Relaxed point defects in SrZnO2 (Pnma)

Each is one defect in a periodic cell, named by the atoms that it adds and removes. Nearby atoms may have rearranged, and its site needn't be the most stable one. Unless it was free, the lattice is the bulk crystal's, which may come from another functional.

Sr in place of one O atom (O47Sr25Zn24, charge +4), loosely relaxed in r2SCAN:
96
Lattice="-5.8182 -10.0104 0 5.8182 -10.0104 0 -5.8182 0 11.3308" pbc="T T T"
O -1.582 -17.533 0.398
O 4.233 -10.83 0.398
O -1.447 -14.303 0.505
O -1.469 -10.867 0.533
O -1.47 -7.485 0.533
O -1.447 -4.049 0.504
Sr -3.885 -10.927 1.288
Zn 4.201 -9.176 1.263
Sr -3.885 -7.424 1.287
Sr -4.022 -14.189 1.375
Sr 1.796 -14.173 1.375
Sr 1.604 -10.899 1.402
Sr 1.604 -7.452 1.403
Zn -1.258 -12.625 1.452
Zn -1.321 -9.176 1.536
Zn -1.258 -5.727 1.451
Zn -1.201 -15.98 1.554
Zn -1.202 -2.372 1.553
O 0.208 -12.661 2.705
O 0.195 -9.176 2.727
O 0.208 -5.69 2.705
O -2.748 -15.771 2.844
O -2.748 -2.58 2.844
O 0.123 -16.639 2.889
O -2.715 -12.537 2.866
O -5.696 -11.722 2.887
O 3.224 -9.175 2.922
O -2.714 -5.814 2.865
O -2.884 -9.176 2.969
Sr -5.307 -9.174 3.759
Zn -4.245 -15.633 4.099
Zn 1.574 -12.729 4.098
Zn -4.199 -12.332 4.127
Sr -1.039 -10.994 4.074
Zn 1.552 -9.176 4.096
Sr -1.04 -7.358 4.073
Zn -4.197 -6.019 4.128
Sr -1.226 -14.217 4.211
Sr -1.226 -4.135 4.211
Sr -1.862 -17.35 4.403
Sr -1.86 -1.001 4.402
O 1.471 -10.903 5.045
Zn -3.002 -9.177 5.044
O 1.47 -7.448 5.046
O -4.531 -14.024 5.113
O -4.531 -4.327 5.113
O -4.196 -10.716 5.309
O -4.195 -7.635 5.309
O -1.305 -12.526 6.048
O -1.349 -9.176 6.003
O -1.305 -5.826 6.048
O -7.132 -9.175 6.079
O -1.478 -15.832 6.202
O -7.296 -12.53 6.202
Sr -4.595 -15.825 7.114
Sr -4.656 -12.505 7.138
Zn -1.66 -10.936 7.117
Sr 1.184 -9.176 7.117
Zn -1.661 -7.416 7.117
Sr -4.656 -5.847 7.139
Sr -4.595 -2.526 7.115
Zn -1.645 -14.125 7.173
Zn -7.44 -10.832 7.233
Zn -7.441 -7.518 7.233
Zn -1.645 -4.227 7.173
Sr -4.741 -9.176 7.33
O -3.149 -17.549 8.397
O -3.148 -14.145 8.39
O -8.967 -10.813 8.397
O -3.133 -10.838 8.377
O -3.133 -7.513 8.377
O -3.148 -4.207 8.391
O -0.219 -10.834 8.489
O -0.219 -7.518 8.489
O -6.051 -14.205 8.561
O -6.064 -10.853 8.631
O -6.064 -7.498 8.631
O -6.051 -4.147 8.561
Sr -1.722 -9.176 9.7
Zn -4.585 -17.526 9.775
Zn -4.57 -14.181 9.793
Sr -7.537 -12.546 9.817
Sr -1.727 -12.504 9.848
Zn -4.525 -10.864 9.83
Zn -4.525 -7.487 9.83
Sr -7.537 -5.805 9.817
Sr -1.727 -5.848 9.849
Zn -4.57 -4.171 9.794
Zn -4.584 -0.826 9.775
Sr -7.545 -9.176 9.889
O -4.24 -15.854 10.806
O -4.303 -12.527 10.845
O -4.288 -9.175 10.847
O -4.302 -5.825 10.846
O -4.24 -2.498 10.806
O -10.111 -9.176 10.865

Sr in place of one O atom (O47Sr25Zn24, charge +3, atomic moments summing to 0.5 μB), relaxed in r2SCAN:
96
Lattice="-5.8182 -10.0104 0 5.8182 -10.0104 0 -5.8182 0 11.3308" pbc="T T T"
O -1.642 -17.529 0.409
O 4.175 -10.834 0.408
O -1.471 -14.268 0.484
O -1.539 -10.854 0.517
O -1.539 -7.498 0.517
O -1.471 -4.084 0.483
Sr -3.983 -10.898 1.323
Sr -3.982 -7.453 1.323
Sr -4.057 -14.166 1.389
Sr 1.761 -14.196 1.388
Zn -1.267 -12.589 1.44
Sr 1.699 -10.857 1.391
Zn 4.588 -9.177 1.395
Sr 1.699 -7.494 1.392
Zn -1.267 -5.762 1.44
Zn -1.228 -15.961 1.521
Zn -1.348 -9.176 1.533
Zn -1.228 -2.391 1.521
O 0.211 -12.637 2.692
O 0.176 -9.176 2.716
O 0.211 -5.714 2.692
O -2.764 -15.752 2.831
O -2.764 -2.599 2.831
O 0.117 -16.385 2.927
O -2.704 -12.528 2.868
O -5.701 -11.979 2.927
O 3.153 -9.176 2.889
O -2.704 -5.823 2.867
O -2.875 -9.176 3.019
Sr -5.29 -9.175 3.926
Zn -4.248 -15.645 4.094
Zn 1.571 -12.717 4.094
Sr -1.038 -10.996 4.061
Zn 1.542 -9.176 4.081
Sr -1.038 -7.356 4.061
Sr -1.185 -14.24 4.173
Zn -4.156 -12.376 4.157
Zn -4.155 -5.975 4.157
Sr -1.184 -4.112 4.173
Sr -1.862 -17.357 4.335
Sr -1.861 -0.995 4.335
O 1.474 -10.903 5.051
Zn -2.956 -9.176 5.073
O 1.474 -7.449 5.05
O -4.498 -14.061 5.154
O -4.498 -4.29 5.154
O -4.127 -10.747 5.342
O -4.125 -7.604 5.342
O -1.301 -12.528 6.048
O -7.08 -9.176 6.039
O -1.315 -9.176 6.034
O -1.301 -5.823 6.048
O -1.463 -15.838 6.167
O -7.281 -12.524 6.167
Sr -4.608 -15.828 7.107
Sr -4.66 -12.513 7.147
Zn -1.66 -10.941 7.131
Sr 1.163 -9.176 7.112
Zn -1.66 -7.41 7.131
Sr -4.66 -5.838 7.147
Sr -4.608 -2.523 7.107
Zn -1.656 -14.136 7.152
Zn -7.435 -10.833 7.197
Zn -7.434 -7.518 7.197
Zn -1.656 -4.215 7.152
Sr -4.718 -9.176 7.369
O -3.148 -17.545 8.357
O -3.154 -14.156 8.387
O -8.967 -10.817 8.357
O -3.135 -10.848 8.394
O -3.135 -7.503 8.393
O -3.154 -4.195 8.387
O -0.226 -10.833 8.503
O -0.226 -7.518 8.503
O -6.063 -14.198 8.553
O -6.075 -10.861 8.613
O -6.074 -7.49 8.613
O -6.063 -4.154 8.553
Zn -4.569 -17.53 9.76
Zn -4.584 -14.185 9.794
Sr -7.563 -12.54 9.817
Sr -1.732 -12.507 9.85
Zn -4.553 -10.886 9.833
Sr -1.751 -9.176 9.783
Zn -4.553 -7.466 9.833
Sr -7.563 -5.811 9.818
Zn -4.584 -4.167 9.794
Zn -4.569 -0.821 9.76
Sr -7.556 -9.176 9.887
Sr -1.731 -5.845 9.85
O -4.271 -15.863 10.804
O -4.317 -12.537 10.848
O -10.052 -9.176 10.804
O -4.35 -9.176 10.803
O -4.316 -5.815 10.848
O -4.271 -2.489 10.803

Zn in place of one O atom (O47Sr24Zn25, charge +2), loosely relaxed in r2SCAN:
96
Lattice="-5.8182 -10.0104 0 5.8182 -10.0104 0 -5.8182 0 11.3308" pbc="T T T"
O -1.236 -10.713 0.367
O -1.255 -7.632 0.371
O -1.524 -17.512 0.472
O -1.473 -14.139 0.458
O 4.294 -10.848 0.472
O -1.473 -4.21 0.458
Zn -1.174 -19.185 1.486
Zn -1.143 -15.813 1.47
Sr 1.851 -14.221 1.492
Sr -3.967 -14.14 1.491
Zn -1.097 -12.47 1.454
Sr -4.062 -10.832 1.496
Sr -4.059 -7.517 1.495
Zn -1.099 -5.879 1.454
Zn -1.143 -2.536 1.47
Sr 1.931 -10.946 1.636
Zn -1.273 -9.171 1.647
Sr 1.929 -7.404 1.633
O 0.335 -15.861 2.731
O -5.483 -12.499 2.73
O -5.502 -9.175 2.739
O 0.369 -9.175 2.697
O 0.346 -12.518 2.754
O 0.345 -5.832 2.754
O -2.558 -15.807 2.944
O -2.564 -12.437 2.866
O 3.244 -9.176 2.947
O -2.563 -5.911 2.869
O -2.558 -2.543 2.945
O -2.627 -9.177 2.964
Sr -1.061 -17.511 4.183
Zn -4.045 -15.817 4.216
Sr -1.065 -14.167 4.168
Zn -4.038 -12.492 4.162
Zn 1.774 -12.544 4.218
Sr -6.878 -10.85 4.183
Sr -1.075 -10.856 4.22
Zn -4.1 -9.175 4.229
Zn 1.766 -9.175 4.209
Sr -1.076 -7.495 4.222
Zn -4.038 -5.857 4.164
Sr -1.064 -4.182 4.169
O -4.393 -14.154 5.187
O 1.404 -10.852 5.186
O -4.408 -10.849 5.211
O -4.408 -7.501 5.211
O 1.403 -7.498 5.185
O -4.395 -4.196 5.189
O -1.386 -15.83 6.109
O -7.204 -12.53 6.111
O -1.416 -12.504 6.13
O -7.22 -9.175 6.15
O -1.418 -9.176 6.146
O -1.416 -5.847 6.131
Sr -4.743 -15.84 7.141
Zn -1.742 -14.178 7.137
Sr -4.72 -12.533 7.093
Zn -7.579 -10.876 7.097
Zn -1.769 -10.848 7.146
Sr 1.052 -9.174 7.122
Zn -7.579 -7.472 7.097
Zn -1.77 -7.503 7.148
Sr -4.72 -5.819 7.096
Zn -1.742 -4.173 7.137
Sr -4.742 -2.512 7.142
Sr -4.747 -9.175 7.185
O -3.261 -17.489 8.353
O -3.219 -14.174 8.403
O -9.078 -10.87 8.354
O -3.219 -4.176 8.403
O -3.226 -10.829 8.458
O -3.228 -7.524 8.46
O -6.122 -14.17 8.591
O -6.158 -10.851 8.586
O -0.328 -10.849 8.581
O -6.159 -7.498 8.585
O -0.329 -7.502 8.582
O -6.122 -4.18 8.592
Sr -7.89 -9.171 9.633
Zn -4.675 -17.489 9.835
Zn -4.637 -14.21 9.845
Sr -7.642 -12.526 9.811
Sr -1.795 -12.531 9.847
Zn -4.659 -11.067 9.778
Sr -1.732 -9.175 9.819
Zn -4.662 -7.298 9.785
Sr -7.642 -5.826 9.813
Sr -1.797 -5.82 9.847
Zn -4.636 -4.143 9.845
Zn -4.675 -0.861 9.835
O -10.149 -9.175 10.832
O -4.274 -15.869 10.873
O -4.259 -12.559 10.909
O -4.261 -5.795 10.907
O -4.272 -2.481 10.873
Zn -5.493 -9.187 11.159

Zn in place of one O atom (O47Sr24Zn25, charge +4), loosely relaxed in r2SCAN:
96
Lattice="-5.8182 -10.0104 0 5.8182 -10.0104 0 -5.8182 0 11.3308" pbc="T T T"
O -1.502 -17.494 0.427
O -1.437 -10.84 0.438
O 4.248 -10.809 0.37
O -1.572 -14.166 0.496
O -1.505 -7.49 0.459
O -1.483 -4.124 0.46
Sr -3.797 -10.819 0.996
Zn -0.583 -9.132 0.966
Zn 4.447 -9.163 1.274
Zn -1.051 -12.528 1.385
Sr -3.848 -7.5 1.441
Zn -1.072 -5.79 1.431
Zn -1.144 -2.442 1.412
Zn -1.091 -15.837 1.456
Sr 1.907 -14.226 1.472
Sr 1.872 -10.909 1.485
Sr 1.907 -7.365 1.504
Sr -3.975 -14.061 1.555
O 0.403 -15.995 2.711
O 0.353 -12.536 2.698
O -5.517 -12.106 2.661
O 0.35 -9.127 2.681
O 0.401 -5.722 2.727
O -2.507 -15.814 2.938
O 3.415 -9.146 2.916
O -2.506 -5.884 2.916
O -2.559 -2.519 2.895
O -3.353 -9.448 2.998
O -2.621 -12.444 3.085
Zn -4.193 -11.153 3.608
Sr -0.935 -10.808 4.002
Sr -0.856 -14.269 4.078
Zn 1.808 -9.124 4.114
Sr -0.896 -7.391 4.086
Zn -3.957 -15.803 4.219
Zn 1.784 -12.572 4.159
Zn -3.952 -5.884 4.211
Sr -0.988 -4.115 4.171
Sr -1.053 -17.478 4.27
Sr -7.177 -10.898 4.308
Zn -3.433 -8.975 4.865
Zn -3.201 -12.842 4.977
O 1.478 -10.826 5.069
O 1.43 -7.498 5.131
O -4.403 -4.193 5.165
O -4.454 -14.214 5.282
O -4.496 -7.457 5.306
O -4.179 -10.884 5.502
O -1.701 -9.124 5.909
O -1.556 -12.535 5.999
O -1.43 -5.832 6.049
O -1.442 -15.833 6.077
O -7.297 -12.515 6.159
O -7.292 -9.167 6.155
Zn -1.98 -10.828 7.042
Zn -1.817 -14.236 7.149
Sr 1.068 -9.149 7.082
Zn -7.642 -7.451 7.135
Zn -1.868 -7.432 7.103
Zn -1.835 -4.215 7.116
Sr -4.774 -2.515 7.108
Sr -4.807 -15.837 7.17
Zn -7.652 -10.843 7.168
Sr -4.804 -5.823 7.186
Sr -4.934 -12.515 7.319
Sr -4.926 -9.154 7.324
O -3.315 -17.496 8.369
O -3.306 -14.153 8.399
O -9.162 -10.828 8.359
O -0.446 -10.817 8.375
O -3.315 -7.519 8.437
O -3.304 -4.179 8.383
O -3.343 -10.804 8.464
O -0.401 -7.525 8.49
O -6.209 -4.135 8.543
O -6.233 -14.212 8.624
O -6.267 -10.833 8.649
O -6.24 -7.464 8.623
Sr -1.853 -9.161 9.692
Sr -7.799 -9.135 9.724
Zn -4.834 -0.83 9.685
Zn -4.765 -17.468 9.807
Sr -7.745 -12.543 9.784
Sr -1.905 -12.5 9.776
Sr -7.715 -5.804 9.837
Sr -1.914 -5.829 9.835
Zn -4.75 -4.185 9.845
Zn -4.735 -14.194 9.882
Zn -4.783 -10.848 9.928
Zn -4.767 -7.45 9.903
O -4.412 -2.477 10.744
O -10.277 -9.162 10.762
O -4.339 -15.86 10.869
O -4.376 -12.519 10.899
O -4.356 -5.804 10.908
O -4.651 -9.145 11.013

Zn in place of one O atom (O47Sr24Zn25, charge -2), loosely relaxed in r2SCAN:
96
Lattice="-5.8182 -10.0104 0 5.8182 -10.0104 0 -5.8182 0 11.3308" pbc="T T T"
O -1.834 -10.982 0.429
O -1.833 -7.37 0.43
O -1.494 -17.524 0.476
O -1.464 -14.185 0.471
O 4.324 -10.838 0.475
O -1.464 -4.166 0.472
Zn -0.905 -9.176 1.293
Zn -1.12 -19.186 1.473
Zn -1.119 -15.843 1.464
Sr 1.856 -14.237 1.485
Sr -3.962 -14.123 1.485
Zn -1.154 -12.476 1.455
Sr -3.987 -10.819 1.503
Sr -3.987 -7.532 1.503
Zn -1.154 -5.875 1.455
Zn -1.119 -2.508 1.464
Sr 1.906 -10.93 1.648
Sr 1.906 -7.42 1.648
O 0.344 -12.537 2.733
O 0.345 -5.813 2.733
O 0.336 -15.862 2.76
O -5.482 -12.499 2.76
O -5.483 -9.176 2.777
O -2.54 -9.176 2.913
O -2.547 -15.806 2.95
O -2.565 -12.523 2.964
O 0.37 -9.175 2.971
O 3.282 -9.175 2.954
O -2.565 -5.827 2.963
O -2.547 -2.544 2.95
Sr -1.053 -10.824 4.127
Sr -1.053 -7.526 4.127
Sr -1.042 -17.519 4.192
Zn -4.022 -15.812 4.222
Sr -1.049 -14.168 4.154
Zn -4.041 -12.492 4.207
Zn 1.796 -12.548 4.222
Sr -6.861 -10.842 4.192
Zn -4.001 -9.175 4.221
Zn -4.041 -5.858 4.207
Sr -1.049 -4.182 4.154
Zn 1.824 -9.175 4.277
O -4.414 -14.164 5.208
O 1.497 -10.884 5.245
O -4.419 -10.836 5.225
O -4.418 -7.514 5.224
O 1.497 -7.466 5.244
O -4.414 -4.186 5.208
O -1.419 -15.833 6.079
O -7.238 -12.528 6.079
O -1.344 -12.526 6.078
O -7.244 -9.176 6.135
O -1.35 -9.175 6.09
O -1.343 -5.825 6.077
Sr -4.746 -15.859 7.147
Zn -1.765 -14.172 7.105
Sr -4.759 -12.53 7.136
Zn -7.589 -10.868 7.125
Zn -1.743 -10.857 7.074
Zn -7.589 -7.482 7.125
Zn -1.743 -7.493 7.073
Sr -4.759 -5.821 7.136
Zn -1.765 -4.18 7.105
Sr -4.746 -2.49 7.147
Sr 1.075 -9.175 7.165
Sr -4.762 -9.175 7.298
O -3.211 -10.945 8.306
O -3.21 -7.405 8.306
O -3.262 -17.522 8.398
O -3.248 -14.221 8.355
O -9.08 -10.839 8.398
O -3.248 -4.129 8.354
O -6.164 -10.958 8.536
O -6.163 -7.393 8.536
O -6.162 -14.212 8.561
O -0.338 -10.831 8.564
O -0.338 -7.519 8.563
O -6.162 -4.139 8.561
Zn -4.694 -14.279 9.824
Sr -7.689 -12.521 9.825
Sr -1.823 -12.521 9.835
Sr -7.743 -9.176 9.847
Sr -1.874 -9.175 9.783
Sr -7.689 -5.83 9.826
Sr -1.823 -5.829 9.836
Zn -4.694 -4.071 9.824
Zn -4.707 -17.538 9.862
Zn -4.603 -11.103 9.894
Zn -4.602 -7.248 9.894
Zn -4.707 -0.812 9.862
O -4.419 -15.901 10.879
O -4.166 -12.764 10.877
O -10.193 -9.175 10.871
O -4.165 -5.586 10.877
O -4.419 -2.45 10.879
Zn -5.003 -9.175 10.964

Zn in place of one O atom (O47Sr24Zn25, charge +3, atomic moments summing to 0.5 μB), loosely relaxed in r2SCAN:
96
Lattice="-5.8182 -10.0104 0 5.8182 -10.0104 0 -5.8182 0 11.3308" pbc="T T T"
O -1.548 -17.512 0.426
O -1.457 -10.844 0.411
O 4.233 -10.793 0.381
O -1.521 -7.488 0.449
O -1.562 -14.169 0.493
O -1.468 -4.115 0.467
Sr -3.832 -10.793 0.989
Zn -0.619 -9.136 0.989
Zn -1.074 -19.181 1.433
Zn -1.093 -15.871 1.439
Zn -1.043 -12.52 1.373
Zn -1.066 -5.795 1.425
Zn -1.12 -2.403 1.411
Sr 1.915 -14.211 1.472
Sr 1.923 -10.859 1.487
Sr -3.876 -7.521 1.482
Sr 1.947 -7.418 1.504
Sr -3.967 -14.08 1.561
O 0.406 -15.941 2.705
O 0.363 -12.519 2.689
O -5.473 -12.191 2.682
O 0.328 -9.128 2.684
O 0.399 -5.748 2.728
O -2.511 -15.823 2.944
O 3.313 -9.154 2.919
O -2.51 -5.877 2.914
O -2.547 -2.511 2.906
O -3.096 -9.49 3.027
O -2.613 -12.475 3.087
Zn -4.178 -11.117 3.573
Sr -0.956 -10.802 3.99
Sr -0.868 -14.262 4.064
Zn 1.783 -9.13 4.14
Sr -0.925 -7.414 4.073
Sr -1.049 -17.499 4.218
Zn -3.971 -15.834 4.217
Zn 1.786 -12.542 4.161
Zn -3.961 -5.852 4.205
Sr -0.977 -4.109 4.16
Sr -7.141 -10.867 4.26
Zn -3.434 -8.978 4.853
Zn -3.228 -12.844 4.957
O 1.428 -10.829 5.109
O 1.384 -7.501 5.162
O -4.409 -4.174 5.17
O -4.452 -14.234 5.293
O -4.48 -7.452 5.282
O -4.22 -10.871 5.475
O -1.707 -9.123 5.943
O -1.597 -12.53 6.017
O -1.435 -15.83 6.065
O -7.286 -12.515 6.136
O -7.286 -9.164 6.14
O -1.45 -5.834 6.055
Zn -1.829 -14.24 7.147
Zn -7.657 -10.846 7.134
Zn -1.975 -10.811 7.063
Sr 1.039 -9.148 7.094
Zn -7.654 -7.451 7.107
Zn -1.871 -7.441 7.117
Zn -1.846 -4.206 7.105
Sr -4.796 -2.513 7.102
Sr -4.828 -15.842 7.172
Sr -4.808 -5.823 7.176
Sr -4.929 -12.513 7.313
Sr -4.924 -9.154 7.322
O -9.161 -10.839 8.332
O -3.318 -17.487 8.352
O -3.314 -14.16 8.404
O -0.454 -10.819 8.399
O -3.325 -7.517 8.443
O -3.315 -4.174 8.374
O -3.35 -10.801 8.471
O -0.413 -7.524 8.514
O -6.217 -4.137 8.545
O -6.239 -14.208 8.618
O -6.27 -10.839 8.63
O -6.247 -7.456 8.605
Sr -7.79 -9.134 9.71
Zn -4.818 -0.834 9.673
Zn -4.759 -17.463 9.809
Sr -7.749 -12.542 9.777
Sr -1.912 -12.494 9.79
Sr -1.864 -9.156 9.782
Sr -7.723 -5.806 9.839
Sr -1.925 -5.83 9.838
Zn -4.757 -4.181 9.847
Zn -4.746 -14.195 9.884
Zn -4.797 -10.851 9.931
Zn -4.784 -7.444 9.901
O -10.216 -9.164 10.705
O -4.4 -2.473 10.744
O -4.342 -15.86 10.876
O -4.382 -12.52 10.895
O -4.368 -5.802 10.904
O -4.686 -9.144 10.995

Zn in place of one O atom (O47Sr24Zn25, charge +1, atomic moments summing to 0.7 μB), loosely relaxed in r2SCAN:
96
Lattice="-5.8182 -10.0104 0 5.8182 -10.0104 0 -5.8182 0 11.3308" pbc="T T T"
O -1.531 -10.816 0.432
O -1.561 -7.524 0.444
O -1.531 -17.52 0.47
O -1.472 -14.162 0.466
O 4.29 -10.842 0.47
O -1.47 -4.185 0.467
Zn -1.141 -19.186 1.479
Zn -1.135 -15.831 1.473
Sr 1.842 -14.238 1.498
Sr -3.976 -14.123 1.497
Zn -1.135 -12.486 1.465
Sr -3.998 -10.832 1.491
Zn -1.193 -9.168 1.492
Sr -4 -7.516 1.492
Zn -1.139 -5.859 1.469
Zn -1.133 -2.518 1.474
Sr 1.937 -10.969 1.64
Sr 1.933 -7.384 1.635
O 0.38 -9.175 2.649
O 0.333 -15.87 2.744
O -5.483 -12.489 2.743
O 0.34 -12.53 2.743
O -5.478 -9.175 2.745
O 0.338 -5.822 2.744
O -2.566 -12.481 2.918
O -2.571 -9.176 2.94
O 3.259 -9.176 2.943
O -2.567 -5.864 2.924
O -2.556 -15.808 2.954
O -2.554 -2.543 2.958
Sr -1.046 -17.517 4.188
Zn -4.052 -15.816 4.213
Sr -1.068 -14.169 4.17
Zn -4.046 -12.493 4.179
Zn 1.767 -12.546 4.214
Sr -6.863 -10.844 4.188
Sr -1.074 -10.846 4.175
Zn -4.051 -9.175 4.218
Zn 1.766 -9.175 4.187
Sr -1.078 -7.504 4.18
Zn -4.047 -5.854 4.184
Sr -1.066 -4.18 4.172
O -4.409 -14.164 5.197
O -4.4 -10.842 5.22
O 1.397 -10.844 5.172
O -4.399 -7.508 5.221
O 1.396 -7.506 5.173
O -4.411 -4.185 5.201
O -1.397 -15.839 6.105
O -7.213 -12.521 6.108
O -1.406 -12.508 6.118
O -1.424 -9.176 6.133
O -1.409 -5.844 6.122
O -7.213 -9.176 6.152
Sr -4.747 -15.855 7.137
Zn -1.746 -14.181 7.129
Sr -4.729 -12.538 7.097
Zn -7.57 -10.868 7.122
Zn -1.77 -10.854 7.13
Sr 1.063 -9.175 7.123
Zn -7.575 -7.482 7.118
Zn -1.773 -7.5 7.134
Sr -4.731 -5.813 7.102
Zn -1.747 -4.17 7.13
Sr -4.744 -2.497 7.137
Sr -4.746 -9.176 7.21
O -3.258 -17.513 8.373
O -3.229 -14.198 8.383
O -3.23 -10.868 8.437
O -9.071 -10.846 8.375
O -3.235 -7.488 8.443
O -3.229 -4.154 8.385
O -6.133 -14.18 8.582
O -6.147 -10.889 8.587
O -0.331 -10.839 8.574
O -6.155 -7.454 8.578
O -0.334 -7.513 8.575
O -6.133 -4.169 8.584
Zn -4.684 -17.517 9.844
Zn -4.651 -14.262 9.833
Sr -7.669 -12.52 9.833
Zn -4.649 -11.18 9.816
Sr -7.816 -9.17 9.75
Sr -1.761 -9.177 9.81
Zn -4.668 -7.18 9.819
Sr -7.675 -5.831 9.837
Zn -4.649 -4.092 9.834
Zn -4.681 -0.834 9.843
Sr -1.793 -12.537 9.85
Sr -1.798 -5.815 9.85
O -4.318 -15.894 10.876
O -4.206 -12.684 10.911
O -10.17 -9.175 10.851
Zn -5.058 -9.187 10.946
O -4.211 -5.674 10.91
O -4.31 -2.456 10.875

Zn in place of one O atom (O47Sr24Zn25, charge -1, atomic moments summing to 0.6 μB), loosely relaxed in r2SCAN:
96
Lattice="-5.8182 -10.0104 0 5.8182 -10.0104 0 -5.8182 0 11.3308" pbc="T T T"
O -1.5 -17.518 0.477
O -1.46 -14.171 0.474
O -1.74 -10.902 0.47
O 4.318 -10.844 0.477
O -1.739 -7.449 0.47
O -1.46 -4.18 0.474
Zn -1.04 -9.176 1.357
Zn -1.129 -19.186 1.473
Zn -1.124 -15.836 1.47
Sr 1.849 -14.243 1.494
Sr -3.969 -14.117 1.494
Zn -1.153 -12.481 1.467
Sr -3.994 -10.819 1.501
Sr -3.994 -7.531 1.501
Zn -1.153 -5.87 1.466
Zn -1.125 -2.515 1.47
Sr 1.918 -10.956 1.638
Sr 1.918 -7.394 1.638
O 0.341 -12.533 2.737
O 0.341 -5.817 2.737
O 0.334 -15.866 2.758
O -5.485 -12.495 2.759
O -5.488 -9.176 2.768
O 0.356 -9.175 2.808
O -2.551 -9.176 2.921
O 3.263 -9.175 2.944
O -2.551 -15.804 2.952
O -2.567 -12.51 2.955
O -2.567 -5.841 2.955
O -2.551 -2.547 2.952
Sr -1.065 -10.831 4.141
Sr -1.065 -7.52 4.141
Sr -1.048 -17.519 4.191
Zn -4.036 -15.816 4.216
Sr -1.057 -14.169 4.163
Zn -4.046 -12.494 4.204
Zn 1.783 -12.545 4.216
Sr -6.866 -10.842 4.191
Zn -4.022 -9.175 4.219
Zn 1.781 -9.175 4.219
Zn -4.046 -5.856 4.203
Sr -1.056 -4.182 4.163
O -4.414 -14.169 5.206
O 1.439 -10.86 5.202
O -4.414 -10.838 5.224
O -4.413 -7.513 5.224
O 1.44 -7.49 5.202
O -4.414 -4.181 5.206
O -1.417 -15.835 6.082
O -7.236 -12.526 6.082
O -1.366 -12.518 6.091
O -7.234 -9.175 6.14
O -1.377 -9.176 6.104
O -1.366 -5.833 6.091
Sr -4.745 -15.862 7.139
Zn -1.759 -14.175 7.112
Sr -4.748 -12.533 7.133
Zn -7.578 -10.871 7.125
Zn -1.754 -10.856 7.097
Sr 1.074 -9.175 7.148
Zn -7.578 -7.48 7.124
Zn -1.754 -7.494 7.097
Sr -4.748 -5.817 7.133
Zn -1.759 -4.176 7.112
Sr -4.745 -2.488 7.139
Sr -4.756 -9.175 7.274
O -3.221 -10.928 8.349
O -3.221 -7.422 8.349
O -3.255 -17.524 8.387
O -3.239 -14.227 8.361
O -9.074 -10.837 8.388
O -3.239 -4.124 8.361
O -6.157 -10.948 8.545
O -6.157 -7.402 8.545
O -6.151 -14.207 8.568
O -0.335 -10.831 8.568
O -0.335 -7.519 8.568
O -6.151 -4.143 8.568
Zn -4.672 -14.293 9.822
Sr -7.677 -12.515 9.835
Sr -1.818 -12.529 9.838
Sr -7.74 -9.175 9.809
Sr -1.848 -9.175 9.79
Sr -7.677 -5.835 9.835
Sr -1.818 -5.821 9.839
Zn -4.673 -4.057 9.822
Zn -4.694 -17.536 9.851
Zn -4.632 -11.148 9.899
Zn -4.631 -7.202 9.899
Zn -4.695 -0.813 9.851
O -4.359 -15.912 10.88
O -4.164 -12.773 10.888
O -10.172 -9.175 10.864
Zn -4.952 -9.175 10.921
O -4.163 -5.578 10.888
O -4.359 -2.438 10.88
